Relaxed point defects in ZnHf3N2 (P63/mmc)

Each is one defect in a periodic cell, named by the atoms that it adds and removes. Nearby atoms may have rearranged, and its site needn't be the most stable one. Unless it was free, the lattice is the bulk crystal's, which may come from another functional.

One interstitial Be atom (BeHf54N36Zn18), relaxed in r2SCAN with the lattice free:
109
Lattice="4.8304 8.3665 0 4.8304 -8.3665 0 0 0 -18.9514" pbc="T T T"
Hf 0.006 0 -18.934
Hf 3.217 0 -18.934
Hf 1.611 2.78 -18.934
N 6.442 -1.862 -17.695
N 1.611 0.927 -17.665
N 4.819 -4.666 -17.643
N 3.202 -1.866 -17.643
N 4.825 0.945 -17.643
N 8.058 0.945 -17.643
N 3.234 3.701 -17.643
N 6.442 3.715 -17.628
N 4.851 6.501 -17.643
Hf 6.442 -3.701 -16.483
Hf 4.849 -0.943 -16.483
Hf 8.034 -0.943 -16.483
Hf 3.237 -3.712 -16.404
Hf 6.442 1.838 -16.404
Hf 4.816 4.654 -16.404
Hf 4.874 -6.535 -16.303
Hf 1.611 -0.884 -16.303
Hf 3.179 1.832 -16.303
Zn 6.442 -5.196 -14.208
Zn 4.912 -2.746 -14.208
Zn 7.972 -2.746 -14.208
Zn 3.555 -0.195 -14.208
Zn 9.329 -0.195 -14.208
Zn 6.442 -0.095 -14.208
Be 1.611 0.927 -14.208
Zn 4.919 2.836 -14.208
Zn 7.965 2.836 -14.208
Zn 6.442 5.474 -14.208
Hf 4.874 -6.535 -12.114
Hf 1.611 -0.884 -12.114
Hf 3.179 1.832 -12.114
Hf 3.237 -3.712 -12.012
Hf 6.442 1.838 -12.012
Hf 4.816 4.654 -12.012
Hf 6.442 -3.701 -11.934
Hf 4.849 -0.943 -11.934
Hf 8.034 -0.943 -11.934
N 4.819 -4.666 -10.774
N 3.202 -1.866 -10.774
N 1.611 0.927 -10.752
N 4.825 0.945 -10.774
N 8.058 0.945 -10.774
N 3.234 3.701 -10.774
N 6.442 3.715 -10.789
N 4.851 6.501 -10.774
N 6.442 -1.862 -10.721
Hf 3.23 -5.585 -9.465
Hf 1.611 -2.782 -9.465
Hf 0.006 0 -9.482
Hf 3.217 0 -9.482
Hf 1.611 2.78 -9.482
Hf 4.823 2.781 -9.465
Hf 4.825 -2.796 -9.437
Hf 6.442 0.005 -9.437
Hf 3.228 5.571 -9.437
N 4.84 -6.515 -8.167
N 3.22 -3.722 -8.163
N 1.611 -0.922 -8.167
N 3.212 1.851 -8.167
N 6.442 1.858 -8.163
N 4.833 4.644 -8.163
N 6.442 -3.74 -8.143
N 4.815 -0.923 -8.143
N 8.068 -0.923 -8.143
Hf 4.824 -4.65 -6.909
Hf 3.219 -1.869 -6.909
Hf 6.442 -1.862 -6.946
Hf 1.611 0.927 -6.926
Hf 4.837 0.933 -6.909
Hf 8.047 0.933 -6.909
Hf 3.229 3.717 -6.909
Hf 6.442 3.715 -6.933
Hf 4.834 6.497 -6.909
Zn 4.878 -2.765 -4.733
Zn 8.006 -2.765 -4.733
Zn 6.442 -0.056 -4.733
Zn 0.026 0.012 -4.733
Zn 3.196 0.012 -4.733
Zn 1.611 2.757 -4.733
Zn 4.894 2.822 -4.733
Zn 7.99 2.822 -4.733
Zn 6.442 5.503 -4.733
Hf 4.824 -4.65 -2.556
Hf 3.219 -1.869 -2.556
Hf 4.837 0.933 -2.556
Hf 8.047 0.933 -2.556
Hf 3.229 3.717 -2.556
Hf 4.834 6.497 -2.556
Hf 6.442 -1.862 -2.519
Hf 1.611 0.927 -2.539
Hf 6.442 3.715 -2.533
N 4.84 -6.515 -1.298
N 3.22 -3.722 -1.303
N 6.442 -3.74 -1.322
N 1.611 -0.922 -1.298
N 4.815 -0.923 -1.322
N 8.068 -0.923 -1.322
N 3.212 1.851 -1.298
N 6.442 1.858 -1.303
N 4.833 4.644 -1.303
Hf 3.23 -5.585 0
Hf 1.611 -2.782 0
Hf 4.825 -2.796 -0.029
Hf 6.442 0.005 -0.029
Hf 4.823 2.781 0
Hf 3.228 5.571 -0.029
